Relaxed structures from a DFT study of these cases:
- an O vacancy with added N near the interface of amorphous SiO2 on amorphous InGaZnO4
- an O vacancy near the interface of amorphous SiO2 on amorphous InGaZnO4

They can include metastable forms and reference structures, such as a clean host or a free molecule. Learned potentials proposed many of the starting structures, and made any amorphous part.

A periodic cell (Ga20In20NO149Si35Zn20, charge -1), relaxed in r2SCAN:
245
Lattice="11 0 0 0 11 0 0 0 26.3236" pbc="T T T"
O 4.782 10.304 0.028
Si 9.326 10.07 0.11
O 7.635 9.966 0.17
O 9.773 0.547 0.42
O 6.739 1.889 0.398
O 1.551 7.481 0.521
Zn 8.854 2.144 0.631
O 4.657 3.748 0.566
Zn 0.46 5.778 0.61
Ga 6.297 0.156 0.737
O 2.182 2.514 0.732
O 2.138 10.456 0.805
In 5.417 5.793 0.944
O 9.554 6.026 0.994
O 6.664 7.458 1.153
O 10.003 9.032 1.184
In 8.65 7.56 1.934
Ga 0.92 8.697 1.935
Zn 2.992 3.885 2.004
In 1.912 1.004 2.207
O 9.032 3.229 2.2
O 1.058 4.728 2.209
O 6.071 10.768 2.49
O 4.304 5.389 2.678
Zn 4.638 9.365 2.737
O 2.705 8.446 2.84
Ga 10.682 3.605 2.879
O 10.94 7.46 3.096
O 0.748 10.242 3.128
O 5.999 2.827 3.153
O 0.43 1.994 3.301
O 3.525 10.917 3.321
O 3.136 2.527 3.45
Zn 7.861 2.476 3.511
O 8.166 8.543 3.691
Ga 5.561 4.493 3.791
Zn 3.659 6.978 3.751
O 7.023 5.61 3.905
Zn 7.402 10.277 3.901
In 5.042 1.194 4.017
Zn 0.779 5.898 3.956
O 8.565 0.806 4.25
O 5.143 8.183 4.249
Ga 2.251 9.846 4.166
O 10.354 4.514 4.509
In 10.656 0.597 4.668
In 9.954 8.173 4.819
O 2.425 6.121 4.935
Zn 6.83 7.381 4.891
Ga 2.585 2.212 5.197
O 6.123 10.847 5.271
O 1.785 0.554 5.383
In 8.386 4.921 5.406
O 4.777 4.574 5.451
O 7.295 3.115 5.552
O 2.695 8.991 5.7
O 8.59 6.941 5.848
O 10.685 9.81 5.756
O 4.293 1.904 5.928
Zn 5.01 9.282 5.984
O 0.203 6.966 6.091
O 10.14 1.853 6.308
O 1.878 3.568 6.26
Ga 3.174 4.98 6.299
In 7.959 1.24 6.389
Zn 10.891 3.65 6.352
Ga 1.9 7.523 6.518
Ga 5.628 3.471 6.739
O 6.209 7.906 6.932
O 9.464 4.748 7.277
O 8.235 10.419 7.31
In 2.024 10.476 7.254
O 3.037 6.395 7.444
Ga 10.023 6.59 7.517
O 6.165 1.791 7.625
O 6.624 4.874 7.616
Zn 10.088 9.781 7.636
O 4.244 10.135 7.589
Ga 4.528 0.95 7.698
O 4.017 3.91 7.906
Ga 7.524 8.814 7.859
O 1.558 8.601 8.15
O 2.758 1.277 8.177
O 9.223 8.095 8.255
Zn 10.393 1.642 8.353
O 8.514 2.174 8.447
Zn 5.659 6.589 8.367
O 0.346 10.982 8.44
Ga 2.418 3.039 8.482
Ga 7.962 3.985 8.601
O 0.574 3.24 8.742
O 0.375 6.119 8.771
In 2.276 6.966 9.407
Ga 6.836 1.417 9.457
O 4.348 7.635 9.491
O 6.849 9.168 9.541
O 5.033 0.712 9.701
Ga 10.767 4.649 9.678
In 4.773 9.606 9.784
O 6.632 3.263 9.902
Zn 4.869 4.131 9.875
O 8.931 4.868 9.905
Zn 0.945 9.68 10.009
O 3.155 3.046 10.26
O 6.22 6.022 10.38
O 3.453 5.569 10.582
O 2.849 10.14 10.745
O 10.322 10.377 10.81
O 7.705 0.679 10.902
In 8.429 9.449 10.915
In 3.152 1.14 11.005
O 1.401 8.023 11.079
Ga 7.925 5.914 11.178
O 0.536 4.977 11.319
Ga 4.758 6.736 11.312
O 9.779 2.562 11.408
Zn 2.352 4.279 11.54
N 8.949 7.396 11.598
Ga 10.562 0.923 11.791
In 7.741 2.703 11.787
O 1.266 1.63 11.951
O 4.758 8.511 12.037
In 0.002 6.97 12.247
O 5.701 2.534 12.335
O 7.589 4.676 12.541
Zn 10.57 3.871 12.628
In 2.668 8.912 12.742
O 7.53 9.523 12.831
O 3.592 1.164 13.078
O 4.558 5.741 13.071
O 9.931 0.091 13.382
O 2.175 6.881 13.386
Si 5.104 1.587 13.543
O 2.449 4.181 13.47
Zn 8.485 7.897 13.486
Ga 5.754 9.237 13.529
Zn 7.895 0.267 13.556
O 5.902 0.179 13.679
O 10.255 5.519 13.652
O 10.414 8.424 13.738
O 1.373 10.209 13.75
In 5.975 4.27 13.876
Si 3.099 5.645 13.89
In 1.87 2.041 13.984
O 8.203 2.134 13.985
Si 10.832 9.926 14.134
O 10.841 2.704 14.159
O 6.629 7.803 14.431
O 4.067 9.237 14.51
O 5.111 2.596 14.78
Si 9.435 2.575 14.969
Si 9.751 5.482 15.179
O 8.652 6.675 15.421
O 9.063 4.058 15.523
O 6.346 5.337 15.537
O 3.411 5.665 15.485
Si 7.003 6.765 15.627
O 10.388 10.105 15.703
O 2.11 2.035 15.967
O 0.024 5.689 16.144
Si 4.046 9.705 16.075
O 9.66 1.593 16.233
O 5.368 10.608 16.291
O 2.735 10.529 16.518
O 7.892 10.75 16.521
Si 9.489 0.041 16.652
Si 3.59 5.134 17.006
Si 2.47 1.022 17.133
O 4.398 3.76 17.073
O 6.655 7.418 17.069
O 4.211 8.469 17.094
Si 6.505 0.193 17.252
O 6.318 1.797 17.392
O 2.093 4.957 17.635
Si 0.577 5.515 17.631
Si 4.968 2.539 17.928
Si 5.253 7.514 17.872
O 3.79 1.432 18.005
O 4.442 6.127 17.974
O 1.274 0.972 18.226
O 9.935 10.784 18.181
O 0.563 7.002 18.29
O 10.597 4.554 18.506
O 6.431 10.564 18.749
Si 10.928 0.723 19.047
O 10.076 2.076 19.316
O 5.709 8.093 19.331
O 5.364 3.092 19.412
O 2.598 8.119 19.614
Si 1.154 7.388 19.725
Si 10.349 3.587 19.773
Si 5.85 9.616 19.909
O 3.129 4.008 20.436
O 4.331 9.976 20.368
O 0.294 0.035 20.457
O 0.16 8.399 20.506
O 1.354 6.039 20.584
O 0.662 3.525 20.705
Si 4.712 3.847 20.661
O 9.123 4.128 20.714
O 5.27 5.359 20.867
Si 3.327 8.826 20.883
Si 1.788 4.582 21.099
Si 0.605 9.728 21.334
O 6.723 9.766 21.257
O 2.171 9.569 21.735
O 4.051 7.654 21.758
O 4.973 3.005 22.019
Si 5.025 6.403 22.075
Si 8.831 3.958 22.295
O 6.494 6.954 22.418
O 7.551 3.014 22.538
O 1.944 4.72 22.695
O 10.815 9.831 22.718
Si 6.744 10.349 22.786
O 6.068 0.819 22.877
O 8.91 8.027 22.853
Si 6.112 2.419 22.997
O 10.165 3.413 23.024
O 8.54 5.396 23.05
O 8.322 10.591 23.117
Si 7.857 6.876 23.237
O 4.396 5.561 23.34
Si 9.433 9.467 23.422
O 6.081 9.341 23.839
Si 2.941 5.064 23.903
O 5.783 2.882 24.516
Si 10.585 3.431 24.596
O 2.38 6.353 24.725
O 0.761 2.349 24.827
O 2.987 3.702 24.793
O 7.578 6.923 24.842
O 9.71 9.405 25.002
O 3.018 0.932 25.117
O 2.848 9.085 25.082
O 10.922 4.925 25.181
Si 2.27 2.373 25.439
O 9.156 3.159 25.352
In 8.715 5.261 25.64
Si 2.76 7.577 25.722
In 6.187 8.454 25.657
Si 3.177 10.483 25.892
Si 5.959 3.207 26.092
O 4.311 7.279 26.209
O 6.889 4.547 26.311

A periodic cell (Ga20In20NO149Si35Zn20, charge +4, net moment 1 μB), relaxed in r2SCAN:
245
Lattice="11 0 0 0 11 0 0 0 26.3236" pbc="T T T"
Si 9.287 10.158 0.083
O 7.6 10.044 0.159
O 4.617 10.329 0.295
O 6.711 1.967 0.402
O 9.729 0.62 0.507
Zn 0.489 5.85 0.506
O 1.542 7.539 0.494
Zn 8.802 2.221 0.637
O 4.641 3.84 0.581
Ga 6.259 0.234 0.689
O 2.124 2.599 0.71
O 1.921 10.472 0.762
In 5.435 5.865 0.899
O 9.588 6.02 1.02
O 6.738 7.489 1.172
O 9.979 9.111 1.15
Ga 0.867 8.896 1.79
Zn 3.006 3.982 1.916
In 8.723 7.597 1.965
In 1.77 1.131 2.131
O 9.031 3.309 2.204
O 1.072 4.875 2.196
Zn 4.465 9.605 2.369
O 6.064 10.971 2.474
O 4.31 5.566 2.663
O 2.538 8.607 2.78
Ga 10.655 3.818 2.864
O 10.835 7.631 3.104
O 0.647 10.443 3.101
O 3.424 0.092 3.187
O 6.021 3.045 3.165
O 0.46 2.246 3.374
O 3.175 2.708 3.412
Zn 7.86 2.687 3.565
Zn 3.56 7.159 3.577
O 8.141 8.639 3.748
In 4.978 1.371 3.85
Ga 5.539 4.689 3.779
Zn 0.789 6.092 3.818
Zn 7.364 10.412 3.82
O 7.027 5.818 3.979
O 4.987 8.481 3.966
Ga 2.187 10.007 4.083
O 8.529 0.941 4.236
O 10.252 4.791 4.479
In 10.647 0.753 4.606
Zn 6.596 7.606 4.584
O 2.388 6.336 4.909
In 9.955 8.331 4.865
Ga 2.559 2.388 5.115
O 6.058 0.019 5.174
O 1.799 0.721 5.329
O 7.368 3.317 5.54
O 4.783 4.804 5.46
In 8.299 5.247 5.548
O 2.684 9.162 5.631
Zn 4.877 9.476 5.729
O 10.803 9.965 5.733
O 4.307 2.112 5.848
Zn 10.857 3.837 6.15
O 1.853 3.732 6.22
Ga 3.121 5.123 6.205
O 0.218 7.168 6.202
O 8.597 7.309 6.24
In 7.978 1.372 6.326
O 10.168 2.015 6.269
Ga 1.96 7.678 6.46
Ga 5.646 3.614 6.643
O 6.021 7.988 6.575
O 8.228 10.418 7.05
In 1.969 10.649 7.165
O 9.521 4.939 7.31
O 3.142 6.544 7.404
Ga 7.577 8.684 7.409
O 4.248 10.291 7.391
Ga 4.527 1.113 7.523
O 6.188 1.961 7.532
Zn 10.08 10.016 7.521
O 6.657 4.992 7.579
Ga 10.087 6.831 7.643
O 4.026 4.039 7.922
Zn 5.227 6.752 7.933
O 2.774 1.403 8.103
O 1.672 8.765 8.176
Zn 10.48 1.849 8.273
O 0.33 0.13 8.444
O 8.544 2.283 8.368
Ga 2.456 3.139 8.517
Ga 8.08 4.106 8.452
O 9.323 8.387 8.469
O 0.636 3.376 8.866
O 0.354 6.312 8.945
O 6.831 9.113 9.094
Ga 6.846 1.589 9.306
In 2.279 7.139 9.436
In 4.823 9.662 9.411
O 5.089 0.78 9.495
O 4.386 7.66 9.514
Ga 10.79 4.776 9.74
Zn 4.896 4.21 9.754
O 8.926 4.926 9.928
Zn 1.064 9.805 9.949
O 6.75 3.353 10.006
In 8.569 9.72 10.094
O 3.269 3.096 10.302
O 5.916 5.765 10.505
O 7.711 0.55 10.563
O 3.002 10.204 10.627
O 3.137 5.735 10.736
O 10.411 10.3 10.851
In 3.493 1.175 11.002
Ga 7.464 5.052 11.09
O 1.468 8.152 11.243
Ga 4.595 6.669 11.409
O 9.71 2.362 11.524
O 0.442 4.918 11.474
O 7.735 8.127 11.512
Zn 2.315 4.189 11.584
N 8.207 7.016 11.81
Ga 10.64 0.81 11.891
O 1.39 1.489 11.984
In 7.701 2.141 11.983
O 5.611 1.756 12.101
O 4.701 8.338 12.252
In 0.561 6.779 12.543
Zn 10.361 3.803 12.662
O 7.515 4.165 12.672
In 2.754 9.272 12.672
O 4.626 5.46 13.139
O 3.65 0.497 13.159
O 9.68 10.845 13.388
Si 5.181 1.004 13.481
O 2.488 3.983 13.51
O 2.325 6.714 13.549
O 10.384 8.26 13.535
O 6.166 10.629 13.65
O 10.064 5.542 13.727
Zn 8.767 7.296 13.742
Ga 5.549 8.83 13.821
O 1.211 10.184 13.767
In 1.891 1.847 13.993
Si 3.187 5.416 13.981
O 10.819 2.585 14.114
In 5.939 3.984 14.096
Si 10.699 9.76 14.103
O 8.173 1.95 14.169
Zn 7.917 0.045 14.376
O 6.942 7.794 14.465
O 5.288 2.119 14.628
O 3.96 9.033 14.73
Si 9.491 2.424 15.035
Si 9.811 5.314 15.347
O 6.424 5.293 15.512
O 9.12 3.891 15.627
O 3.523 5.476 15.55
O 8.74 6.534 15.687
O 10.226 9.798 15.674
Si 7.08 6.692 15.751
O 2.251 1.952 15.927
O 0.179 5.5 16.135
O 9.822 1.366 16.203
Si 3.99 9.589 16.28
O 5.359 10.48 16.33
O 7.889 10.702 16.449
O 2.692 10.451 16.632
Si 9.537 10.853 16.7
O 4.522 3.611 17.012
Si 3.672 4.974 17.083
O 6.603 7.417 17.083
Si 2.469 0.983 17.179
Si 6.489 0.067 17.319
O 4.183 8.396 17.323
O 6.321 1.66 17.474
O 2.179 4.804 17.695
Si 0.672 5.39 17.684
Si 4.986 2.44 18.016
O 4.539 5.972 18.024
Si 5.258 7.406 18.017
O 1.189 1.021 18.149
O 3.775 1.369 18.073
O 9.954 10.656 18.217
O 0.625 6.904 18.257
O 10.636 4.446 18.491
O 6.519 10.364 18.756
Si 10.914 0.695 19.062
O 10.015 2.013 19.315
O 5.792 7.947 19.447
O 5.346 3.075 19.453
Si 1.126 7.325 19.733
O 2.605 7.982 19.652
Si 10.345 3.518 19.794
Si 5.876 9.5 19.975
O 4.332 9.873 20.295
O 0.367 0.026 20.435
O 3.117 4.074 20.42
O 0.152 8.399 20.449
O 1.205 5.97 20.598
O 0.668 3.433 20.714
Si 4.686 3.861 20.695
O 9.121 4.107 20.696
O 5.309 5.346 20.904
Si 3.321 8.757 20.889
Si 1.748 4.547 21.115
Si 0.618 9.704 21.313
O 6.691 9.743 21.33
O 2.175 9.524 21.723
O 4.056 7.63 21.8
O 4.889 3.007 22.047
Si 5.046 6.394 22.108
Si 8.799 3.976 22.276
O 7.485 3.087 22.533
O 6.492 6.993 22.468
O 1.94 4.717 22.706
O 10.811 9.858 22.681
Si 6.72 10.395 22.832
O 6.045 0.86 22.879
O 8.914 8.078 22.855
Si 6.065 2.457 23
O 10.117 3.397 23.013
O 8.566 5.428 23.027
O 8.302 10.639 23.125
Si 7.89 6.903 23.221
O 4.416 5.552 23.372
Si 9.431 9.527 23.398
Si 2.952 5.064 23.899
O 6.029 9.454 23.936
O 5.735 2.916 24.525
Si 10.571 3.435 24.563
O 0.743 2.354 24.802
O 2.99 3.705 24.794
O 2.4 6.343 24.756
O 7.637 6.956 24.841
O 9.711 9.521 24.989
O 10.904 4.944 25.141
O 2.839 9.118 25.078
O 2.999 0.949 25.172
Si 2.245 2.399 25.415
O 9.162 3.194 25.377
In 8.725 5.3 25.631
In 6.27 8.441 25.649
Si 2.77 7.604 25.704
Si 3.071 10.497 25.922
Si 5.93 3.277 26.078
O 4.328 7.359 26.224
O 6.885 4.598 26.295

A periodic cell (Ga20In20NO149Si35Zn20, charge +4, net moment 1 μB), relaxed in r2SCAN:
245
Lattice="11 0 0 0 11 0 0 0 26.3236" pbc="T T T"
Si 9.317 10.16 0.09
O 7.623 10.036 0.181
O 4.649 10.326 0.283
O 6.719 1.962 0.407
O 9.772 0.616 0.479
Zn 0.502 5.862 0.464
O 1.571 7.543 0.482
Zn 8.83 2.208 0.569
O 4.647 3.823 0.589
Ga 6.281 0.227 0.703
O 2.112 2.577 0.703
O 1.97 10.458 0.772
In 5.436 5.862 0.897
O 9.61 6.044 1
O 6.719 7.501 1.163
O 10.012 9.11 1.153
Ga 0.907 8.882 1.785
Zn 3.03 3.96 1.894
In 8.713 7.612 1.898
In 1.829 1.111 2.138
O 9.099 3.31 2.14
O 1.129 4.868 2.146
Zn 4.505 9.583 2.405
O 6.082 10.966 2.491
O 4.336 5.553 2.671
Ga 10.715 3.795 2.786
O 2.603 8.592 2.781
O 10.926 7.611 3.067
O 0.692 10.433 3.1
O 3.468 0.077 3.239
O 6.08 3.019 3.231
O 0.545 2.263 3.401
Zn 7.919 2.617 3.44
O 3.233 2.692 3.396
Zn 3.632 7.156 3.615
O 8.165 8.614 3.702
Ga 5.555 4.67 3.783
Zn 0.896 6.079 3.75
Zn 7.421 10.4 3.788
In 5.03 1.346 3.904
O 7.029 5.822 3.93
O 5.04 8.484 4.03
Ga 2.22 9.978 4.084
O 8.578 0.942 4.212
O 10.336 4.777 4.415
In 10.665 0.763 4.575
Zn 6.654 7.602 4.626
In 9.987 8.283 4.784
O 2.438 6.311 4.928
Ga 2.553 2.362 5.075
O 6.211 0.065 5.253
In 8.428 5.225 5.341
O 1.776 0.708 5.358
O 4.804 4.785 5.471
O 7.406 3.375 5.661
O 2.649 9.167 5.657
O 10.646 9.974 5.669
Zn 4.989 9.509 5.765
O 4.28 2.069 5.852
Zn 10.891 3.779 6.079
O 1.859 3.702 6.205
O 0.25 7.18 6.168
O 8.615 7.274 6.158
In 7.917 1.306 6.283
O 10.128 2.001 6.258
Ga 3.147 5.087 6.251
Ga 1.998 7.645 6.437
Ga 5.689 3.64 6.658
O 6.075 7.994 6.665
O 9.549 4.943 7.202
In 2.005 10.633 7.186
O 3.164 6.547 7.426
O 4.26 10.273 7.426
Ga 4.516 1.105 7.525
O 6.153 1.984 7.544
Ga 7.61 8.628 7.502
Zn 10.138 9.947 7.471
O 8.203 10.494 7.467
Ga 10.12 6.8 7.575
O 6.553 4.998 7.738
O 3.956 4.037 7.912
Zn 5.268 6.728 8.002
O 2.78 1.371 8.171
Zn 10.439 1.83 8.223
O 1.641 8.756 8.202
Ga 8.147 4.167 8.255
O 0.317 0.119 8.426
O 8.509 2.342 8.384
O 9.35 8.325 8.423
Ga 2.416 3.112 8.516
O 0.598 3.338 8.866
O 0.355 6.266 8.908
Ga 6.835 1.649 9.288
O 6.883 8.944 9.273
In 2.259 7.127 9.436
In 4.872 9.652 9.423
O 5.112 0.754 9.515
O 4.366 7.673 9.558
Zn 4.816 4.283 9.729
Ga 10.765 4.75 9.727
O 8.883 4.92 9.842
Zn 1.069 9.803 9.943
In 8.621 9.943 9.854
O 6.599 3.306 10.12
O 3.234 3.094 10.307
O 5.957 5.825 10.523
O 7.681 0.604 10.567
O 3.17 5.714 10.709
O 3.002 10.188 10.656
O 10.405 10.348 10.837
In 3.502 1.171 10.971
Ga 7.386 4.836 10.966
O 1.417 8.147 11.268
Ga 4.605 6.691 11.4
O 9.669 2.424 11.503
O 0.418 4.935 11.453
Zn 2.284 4.203 11.575
N 8.628 6.955 11.621
O 8.019 7.926 11.614
Ga 10.643 0.901 11.807
O 1.389 1.521 11.961
In 7.667 2.127 12.002
O 5.577 1.755 12.15
O 4.73 8.336 12.295
In 0.44 6.794 12.561
Zn 10.319 3.848 12.658
O 7.498 4.166 12.654
In 2.75 9.247 12.66
O 4.579 5.494 13.142
O 3.616 0.483 13.18
O 9.691 10.96 13.363
Si 5.133 0.995 13.516
O 2.47 3.997 13.51
O 2.251 6.727 13.534
O 10.317 8.35 13.545
O 10.074 5.533 13.728
O 6.143 10.628 13.681
O 1.236 10.233 13.793
Ga 5.539 8.829 13.877
In 1.889 1.87 13.972
In 5.862 3.961 13.997
Si 3.135 5.447 13.98
Si 10.711 9.867 14.007
O 10.813 2.601 14.091
O 8.151 1.989 14.182
Zn 7.874 0.116 14.357
O 6.985 7.869 14.582
O 5.25 2.114 14.659
O 3.934 9.012 14.754
Zn 8.974 8.144 14.874
Si 9.496 2.441 15.014
Si 9.8 5.311 15.314
O 6.384 5.243 15.432
O 9.129 3.889 15.642
O 3.471 5.512 15.554
O 10.05 9.757 15.599
O 8.699 6.484 15.803
Si 7.016 6.619 15.751
O 2.21 1.935 15.917
O 0.146 5.557 16.129
O 9.84 1.343 16.153
Si 3.955 9.58 16.299
O 5.316 10.487 16.336
O 7.84 10.725 16.453
O 2.655 10.438 16.648
Si 9.474 10.883 16.7
O 4.472 3.623 17.003
Si 3.613 4.98 17.08
O 6.555 7.311 17.105
Si 2.445 0.982 17.175
Si 6.43 0.084 17.334
O 4.173 8.395 17.344
O 6.288 1.677 17.472
O 2.121 4.79 17.683
Si 0.624 5.4 17.68
Si 4.95 2.461 18.011
O 4.461 5.967 18.049
Si 5.216 7.38 18.046
O 3.754 1.371 18.062
O 1.172 1.02 18.153
O 9.954 10.637 18.181
O 0.593 6.911 18.265
O 10.584 4.445 18.465
O 6.491 10.362 18.755
Si 10.896 0.69 19.058
O 9.983 2.002 19.279
O 5.325 3.091 19.442
O 5.781 7.942 19.453
Si 1.105 7.313 19.746
O 2.584 7.973 19.66
Si 10.314 3.51 19.77
Si 5.856 9.497 19.985
O 4.31 9.866 20.289
O 0.323 0.009 20.428
O 3.1 4.056 20.416
O 0.132 8.387 20.461
O 1.183 5.948 20.59
O 0.652 3.415 20.667
Si 4.672 3.866 20.697
O 9.096 4.093 20.673
O 5.281 5.358 20.892
Si 3.3 8.755 20.896
Si 1.727 4.523 21.107
Si 0.593 9.697 21.321
O 6.68 9.751 21.326
O 2.154 9.534 21.716
O 4.039 7.634 21.806
O 4.895 3.01 22.041
Si 5.027 6.392 22.113
Si 8.797 3.976 22.264
O 7.488 3.078 22.524
O 6.471 6.99 22.474
O 1.919 4.689 22.696
O 10.796 9.853 22.689
O 8.889 8.081 22.845
Si 6.716 10.401 22.834
O 6.038 0.863 22.875
Si 6.068 2.46 23.002
O 10.136 3.416 22.973
O 8.557 5.433 22.988
O 8.298 10.642 23.124
Si 7.877 6.895 23.219
O 4.392 5.534 23.356
Si 9.415 9.519 23.407
Si 2.926 5.056 23.894
O 6.027 9.454 23.93
O 5.74 2.92 24.525
Si 10.566 3.444 24.537
O 2.387 6.357 24.722
O 0.731 2.35 24.782
O 2.973 3.706 24.8
O 7.633 6.94 24.838
O 9.698 9.492 24.992
O 10.914 4.938 25.129
O 2.863 9.122 25.063
O 3 0.945 25.164
O 9.13 3.197 25.299
Si 2.228 2.389 25.407
In 8.735 5.284 25.641
In 6.271 8.446 25.644
Si 2.784 7.605 25.68
Si 3.101 10.494 25.917
Si 5.937 3.27 26.083
O 4.339 7.337 26.186
O 6.885 4.596 26.304

A periodic cell (Ga20In20NO149Si35Zn20, charge +1), relaxed in r2SCAN:
245
Lattice="11 0 0 0 11 0 0 0 26.3236" pbc="T T T"
O 6.876 4.551 0.001
Si 9.319 10.101 0.113
O 4.725 10.288 0.142
O 7.625 9.978 0.181
O 6.715 1.903 0.415
O 9.755 0.566 0.492
O 1.554 7.477 0.527
Zn 8.832 2.166 0.631
O 4.641 3.763 0.588
Zn 0.456 5.791 0.585
Ga 6.284 0.166 0.735
O 2.158 2.51 0.748
O 2.059 10.418 0.826
In 5.417 5.809 0.933
O 9.551 6.029 1.013
O 6.648 7.487 1.178
O 10.008 9.048 1.173
In 8.645 7.586 1.911
Ga 0.929 8.758 1.879
Zn 3.024 3.887 1.974
In 1.893 1.018 2.208
O 9.066 3.248 2.212
O 1.083 4.75 2.207
O 6.084 10.817 2.509
O 4.329 5.425 2.695
Zn 4.631 9.405 2.651
O 2.719 8.476 2.825
Ga 10.708 3.64 2.884
O 10.977 7.508 3.092
O 6.035 2.874 3.19
O 0.742 10.274 3.159
O 3.522 10.95 3.318
O 0.486 2.057 3.375
Zn 7.885 2.503 3.499
O 3.18 2.561 3.455
Zn 3.686 7.018 3.729
O 8.181 8.559 3.703
Ga 5.58 4.54 3.801
O 7.045 5.658 3.947
Zn 0.838 5.94 3.875
Zn 7.425 10.307 3.872
In 5.049 1.229 3.998
Ga 2.269 9.847 4.139
O 5.15 8.258 4.226
O 8.582 0.842 4.262
O 10.382 4.569 4.522
In 10.671 0.628 4.673
In 9.989 8.195 4.8
O 2.438 6.177 4.943
Zn 6.838 7.43 4.866
Ga 2.588 2.245 5.177
O 6.18 10.919 5.289
O 1.786 0.596 5.414
In 8.421 4.97 5.409
O 4.797 4.618 5.468
O 7.32 3.174 5.609
O 2.686 9.036 5.707
O 10.612 9.858 5.778
O 4.297 1.926 5.937
O 8.627 6.991 5.915
Zn 5.031 9.342 5.932
O 0.216 7.036 6.136
O 10.131 1.898 6.327
O 1.899 3.588 6.288
Zn 10.905 3.696 6.318
Ga 3.181 5.009 6.285
In 7.929 1.248 6.362
Ga 1.93 7.544 6.494
Ga 5.659 3.517 6.742
O 6.209 7.94 6.889
In 2.057 10.521 7.243
O 9.471 4.78 7.326
O 3.051 6.42 7.448
Ga 10.007 6.658 7.522
O 8.196 10.509 7.46
Zn 10.068 9.858 7.638
O 4.283 10.168 7.565
Ga 4.564 0.985 7.664
O 6.186 1.846 7.651
O 6.612 4.918 7.683
Ga 7.519 8.83 7.818
O 4.042 3.946 7.92
O 1.606 8.66 8.189
O 2.813 1.284 8.261
Zn 10.418 1.706 8.324
Zn 5.596 6.605 8.29
O 9.223 8.168 8.33
O 0.367 0.04 8.436
O 8.543 2.204 8.508
Ga 2.453 3.067 8.48
Ga 7.992 4.026 8.606
O 0.613 3.278 8.775
O 0.342 6.192 8.81
In 2.269 6.98 9.399
Ga 6.894 1.427 9.467
O 4.362 7.625 9.482
O 6.846 9.092 9.528
O 5.121 0.686 9.72
Ga 10.776 4.688 9.676
In 4.787 9.598 9.715
Zn 4.919 4.166 9.841
O 6.685 3.266 9.942
Zn 1.002 9.674 9.935
O 8.931 4.917 9.968
O 3.228 3.066 10.269
O 6.171 5.97 10.43
O 3.393 5.606 10.589
In 8.51 9.418 10.722
O 2.88 10.126 10.72
O 10.373 10.36 10.733
In 3.222 1.134 10.93
O 7.781 0.656 10.961
O 1.377 8.058 11.101
Ga 7.851 5.894 11.213
O 0.554 4.984 11.326
Ga 4.717 6.72 11.32
O 9.833 2.564 11.372
Zn 2.38 4.254 11.535
N 8.944 7.396 11.605
Ga 10.608 0.916 11.72
In 7.808 2.778 11.779
O 1.319 1.588 11.909
O 4.739 8.471 12.057
O 5.771 2.455 12.324
In 0.152 6.911 12.358
Zn 10.686 3.819 12.637
O 7.573 4.7 12.606
In 2.678 8.961 12.728
O 7.575 9.378 12.662
O 3.664 1.045 13.028
O 4.531 5.691 13.074
Zn 7.92 0.216 13.245
O 9.894 0.011 13.253
O 2.17 6.869 13.386
Si 5.167 1.483 13.499
O 2.414 4.146 13.463
Zn 8.526 7.896 13.54
Ga 5.717 9.153 13.541
O 6.004 0.06 13.599
O 10.271 5.474 13.636
O 10.428 8.393 13.726
O 1.341 10.243 13.741
O 8.218 2.034 13.892
In 5.934 4.219 13.89
Si 3.075 5.605 13.899
In 1.902 1.908 13.952
O 10.847 2.594 14.118
Si 10.803 9.916 14.112
O 6.691 7.833 14.444
O 4.045 9.232 14.507
O 5.169 2.477 14.749
Si 9.426 2.494 14.912
Si 9.741 5.41 15.161
O 9.02 3.987 15.414
O 8.645 6.622 15.358
O 6.307 5.339 15.504
O 3.383 5.641 15.484
Si 7.001 6.742 15.635
O 10.299 10.091 15.643
O 2.167 2.002 15.912
O 10.986 5.602 16.149
Si 4.032 9.697 16.09
O 9.614 1.554 16.2
O 5.341 10.627 16.251
O 2.709 10.5 16.526
O 7.851 10.711 16.563
Si 9.438 0.011 16.656
O 4.391 3.733 17.032
Si 3.569 5.105 17.011
Si 2.463 1.011 17.123
O 6.662 7.38 17.073
O 4.236 8.45 17.079
Si 6.462 0.183 17.265
O 6.296 1.789 17.395
O 2.074 4.92 17.629
Si 0.55 5.46 17.647
Si 4.947 2.532 17.936
Si 5.253 7.486 17.886
O 3.772 1.419 18.003
O 4.434 6.102 17.96
O 1.231 1.019 18.163
O 9.949 10.749 18.154
O 0.522 6.954 18.281
O 10.578 4.49 18.507
O 6.345 10.548 18.75
Si 10.922 0.709 19.029
O 10.039 2.033 19.326
O 5.702 8.068 19.336
O 5.327 3.104 19.408
O 2.55 8.048 19.623
Si 1.089 7.349 19.73
Si 10.33 3.541 19.794
Si 5.793 9.595 19.923
O 0.347 0.009 20.409
O 3.112 4.061 20.432
O 4.263 9.924 20.353
O 0.101 8.385 20.483
O 1.244 6.001 20.6
O 0.656 3.47 20.707
Si 4.689 3.859 20.669
O 9.11 4.105 20.724
O 5.293 5.351 20.883
Si 3.276 8.767 20.89
Si 1.749 4.564 21.11
Si 0.573 9.704 21.315
O 6.655 9.766 21.273
O 4.024 7.615 21.764
O 2.122 9.496 21.753
O 4.932 3.004 22.021
Si 5.016 6.384 22.095
Si 8.806 3.954 22.306
O 6.467 6.965 22.463
O 7.514 3.028 22.552
O 1.918 4.697 22.706
O 10.756 9.869 22.676
Si 6.686 10.359 22.8
O 6.021 0.831 22.887
O 8.889 8.039 22.877
Si 6.074 2.429 23.002
O 10.141 3.405 23.032
O 8.528 5.399 23.059
O 8.264 10.596 23.128
Si 7.847 6.877 23.253
O 4.381 5.532 23.351
Si 9.399 9.495 23.416
Si 2.924 5.038 23.907
O 6.012 9.375 23.872
O 5.747 2.89 24.528
Si 10.564 3.422 24.6
O 2.369 6.328 24.738
O 0.73 2.332 24.847
O 2.965 3.679 24.807
O 7.579 6.928 24.865
O 9.709 9.47 24.996
O 2.835 9.075 25.096
O 2.988 0.908 25.163
O 10.906 4.915 25.19
Si 2.241 2.357 25.45
O 9.13 3.163 25.356
In 8.71 5.263 25.648
Si 2.756 7.56 25.717
In 6.185 8.451 25.655
Si 3.136 10.459 25.927
Si 5.937 3.218 26.097
O 4.311 7.276 26.204
